Relaxed structures from a DFT study of Y on Ta's site in TaN (P-6m2)

They can include metastable forms and reference structures, such as a clean host or a free molecule. Learned potentials proposed many of the starting structures, and made any amorphous part.

A periodic cell (N48Ta47Y), relaxed in PBEsol:
96
Lattice="0 -10.1294 0 -8.7723 5.0647 0 0 0 -11.4834" pbc="T T T"
N -2.91 -8.447 -10.041
N -0.002 -8.427 -10.041
N -4.386 -5.909 -10.049
N -1.473 -5.918 -10.041
N -7.31 -5.838 -9.985
N -5.846 -3.362 -10.041
N -2.937 -3.382 -10.041
N -0.061 -3.412 -9.985
N -4.375 -0.853 -10.041
N -7.31 -0.844 -10.048
N -1.462 -0.844 -10.049
N -5.787 1.653 -9.985
Ta -1.462 -7.597 -8.609
Ta -8.768 -5.058 -8.608
Ta -5.852 -5.058 -8.608
Ta -2.929 -5.068 -8.61
Ta -0.008 -5.065 -8.608
Ta -7.31 -2.527 -8.61
Ta -4.386 -2.533 -8.609
Ta -1.466 -2.54 -8.608
Ta -5.839 0 -8.608
Ta -2.919 -0.003 -8.61
Ta -7.31 2.532 -8.603
Ta -4.382 2.525 -8.608
N 0.001 -8.439 -7.174
N -7.31 -5.903 -7.171
N -4.386 -5.909 -7.173
N -1.465 -5.91 -7.174
N -5.849 -3.374 -7.174
N -2.926 -3.379 -7.174
N -0.005 -3.38 -7.171
N -7.31 -0.844 -7.173
N -4.383 -0.845 -7.174
N -1.462 -0.844 -7.173
N -5.843 1.685 -7.171
N -2.922 1.686 -7.174
Ta -4.384 -7.596 -5.743
Ta -1.462 -7.597 -5.743
Ta -5.846 -5.064 -5.742
Ta -2.924 -5.065 -5.743
Ta 0 -5.067 -5.742
Ta -7.31 -2.532 -5.743
Ta -4.386 -2.533 -5.743
Ta -1.464 -2.532 -5.743
Ta -5.848 -0.002 -5.743
Ta -2.923 0 -5.743
Ta -0.001 0.001 -5.743
Ta -7.31 2.532 -5.742
N 0.001 -8.439 -4.311
N -7.31 -5.903 -4.314
N -4.386 -5.909 -4.312
N -1.465 -5.91 -4.311
N -5.849 -3.374 -4.311
N -2.926 -3.379 -4.312
N -0.005 -3.38 -4.314
N -7.31 -0.844 -4.312
N -4.383 -0.845 -4.311
N -1.462 -0.844 -4.312
N -5.843 1.685 -4.314
N -2.922 1.686 -4.312
Ta -1.462 -7.597 -2.876
Ta -8.768 -5.058 -2.877
Ta -5.852 -5.058 -2.877
Ta -2.929 -5.068 -2.875
Ta -0.008 -5.065 -2.877
Ta -7.31 -2.527 -2.875
Ta -4.386 -2.533 -2.876
Ta -1.466 -2.54 -2.877
Ta -5.839 0 -2.877
Ta -2.919 -0.003 -2.875
Ta -7.31 2.532 -2.882
Ta -4.382 2.525 -2.877
N -7.31 -5.838 -1.5
N -0.061 -3.412 -1.5
N -5.787 1.653 -1.5
N -2.91 -8.447 -1.444
N -0.002 -8.427 -1.444
N -4.386 -5.909 -1.437
N -1.473 -5.918 -1.444
N -5.846 -3.362 -1.444
N -2.937 -3.382 -1.444
N -4.375 -0.853 -1.444
N -7.31 -0.844 -1.437
N -1.462 -0.844 -1.437
Ta -0.009 -10.105 -0.001
Ta -4.36 -7.602 -0.001
Ta -1.462 -7.597 -0.001
Ta -2.929 -5.068 -0.001
Ta -0.017 -5.085 -0.001
Ta -5.839 -5.04 -0.001
Ta -7.31 -2.526 -0.001
Ta -4.386 -2.533 -0.001
Ta -1.488 -2.537 -0.001
Ta -5.831 -0.02 -0.001
Ta -2.918 -0.003 -0.001
Y -7.31 2.532 -0.001
